Relaxed crystal structures

MnBe2 (P63/mmc), no spin, relaxed in r2SCAN:
{"group": "P6_3/mmc", "cell": {"a": 4.12, "c": 6.713}, "sites": [["Mn", "4f", "1/3", "2/3", 0.0609], ["Be", "2a", 0, 0, 0], ["Be", "6h", 0.8297, 0.6594, 0.25]]}

LuOs2 (P63/mmc), relaxed in LDA:
{"group": "P6_3/mmc", "cell": {"a": 5.188, "c": 8.578}, "sites": [["Lu", "4f", "1/3", "2/3", 0.0657], ["Os", "2a", 0, 0, 0], ["Os", "6h", 0.8275, 0.655, 0.25]]}

MnBe (P63/mmc), relaxed in r2SCAN:
{"group": "P6_3/mmc", "cell": {"a": 4.495, "c": 7.392}, "sites": [["Mn", "4f", "1/3", "2/3", 0.0557], ["Mn", "2a", 0, 0, 0], ["Be", "6h", 0.8264, 0.6528, 0.25]]}

Cr2Be3Si (P63/mmc), relaxed in r2SCAN:
{"group": "P6_3/mmc", "cell": {"a": 4.339, "c": 7.374}, "sites": [["Cr", "4f", "1/3", "2/3", 0.0596], ["Si", "2a", 0, 0, 0], ["Be", "6h", 0.8278, 0.6556, 0.25]]}

ScMn2 (Ama2), relaxed in r2SCAN:
{"group": "Ama2", "cell": {"a": 8.542, "b": 9.12, "c": 5.204}, "sites": [["Sc", "8c", 0.0629, 0.1662, 0], ["Mn", "4a", 0, 0, 0.4936], ["Mn", "4b", 0.25, 0.162, 0.5155], ["Mn", "4b", 0.25, 0.4086, 0.2845], ["Mn", "4b", 0.25, 0.4091, 0.7723]]}

LuOs2 (P63/mmc), no spin, relaxed in r2SCAN:
{"group": "P6_3/mmc", "cell": {"a": 5.239, "c": 8.721}, "sites": [["Lu", "4f", "1/3", "2/3", 0.066], ["Os", "2a", 0, 0, 0], ["Os", "6h", 0.8274, 0.6548, 0.25]]}

Mn2CuBe3 (P63/mmc), relaxed in r2SCAN:
{"group": "P6_3/mmc", "cell": {"a": 4.451, "c": 7.111}, "sites": [["Mn", "4f", "1/3", "2/3", 0.0598], ["Cu", "2a", 0, 0, 0], ["Be", "6h", 0.8276, 0.6552, 0.25]]}
